Relaxed structures: BiTeCl on MoSi2N4

In the stack, the two sheets are strained by up to about 3% to share a cell.

The stack (Bi4Cl4Mo9N36Si18Te4), relaxed in r2SCAN+rVV10:
75
Lattice="8.5852 0 0 -4.2926 7.435 0 0 0 27.5724" pbc="T T F"
N 1.431 0.826 6.983
N 4.293 0.826 6.982
N 7.154 0.826 6.983
N 0 3.304 6.982
N 2.862 3.304 6.982
N 5.723 3.304 6.982
N -1.431 5.783 6.982
N 1.431 5.783 6.982
N 4.293 5.783 6.983
Si 0 1.652 7.492
Si 2.862 1.652 7.492
Si 5.723 1.652 7.492
Si -1.431 4.131 7.491
Si 1.431 4.13 7.491
Si 4.293 4.13 7.492
Si -2.862 6.609 7.492
Si 0 6.609 7.491
Si 2.862 6.609 7.492
N 0 1.652 9.224
N 2.862 1.652 9.224
N 5.723 1.652 9.224
N -1.431 4.13 9.223
N 1.431 4.13 9.224
N 4.292 4.13 9.224
N -2.862 6.609 9.224
N 0 6.609 9.224
N 2.862 6.609 9.224
Mo 0 0 10.48
Mo 2.861 0 10.48
Mo 5.724 0 10.48
Mo -1.431 2.478 10.479
Mo 1.431 2.478 10.48
Mo 4.293 2.478 10.481
Mo -2.862 4.957 10.479
Mo 0 4.957 10.478
Mo 2.862 4.957 10.48
N 0 1.651 11.735
N 2.862 1.652 11.738
N 5.723 1.652 11.737
N -1.432 4.13 11.729
N 1.432 4.13 11.732
N 4.292 4.131 11.737
N -2.863 6.609 11.735
N 0 6.61 11.732
N 2.862 6.609 11.738
Si 0 1.652 13.469
Si 2.862 1.652 13.472
Si 5.724 1.652 13.471
Si -1.431 4.131 13.459
Si 1.431 4.131 13.465
Si 4.293 4.131 13.471
Si -2.862 6.609 13.469
Si 0 6.608 13.465
Si 2.861 6.609 13.473
N 1.431 0.826 13.977
N 4.293 0.824 13.977
N 7.154 0.827 13.977
N -0.001 3.307 13.961
N 2.86 3.305 13.977
N 5.726 3.306 13.97
N -1.43 5.781 13.96
N 1.429 5.781 13.968
N 4.293 5.782 13.977
Cl 0.312 2.643 17.208
Cl 4.6 2.647 17.203
Cl -1.84 6.371 17.209
Cl 2.46 6.368 17.203
Bi 0.311 0.17 18.802
Bi 4.602 0.172 18.804
Bi -1.837 3.887 18.806
Bi 2.457 3.886 18.804
Te 6.748 1.41 20.55
Te 0.31 5.127 20.55
Te 4.603 5.126 20.55
Te 2.457 1.41 20.55
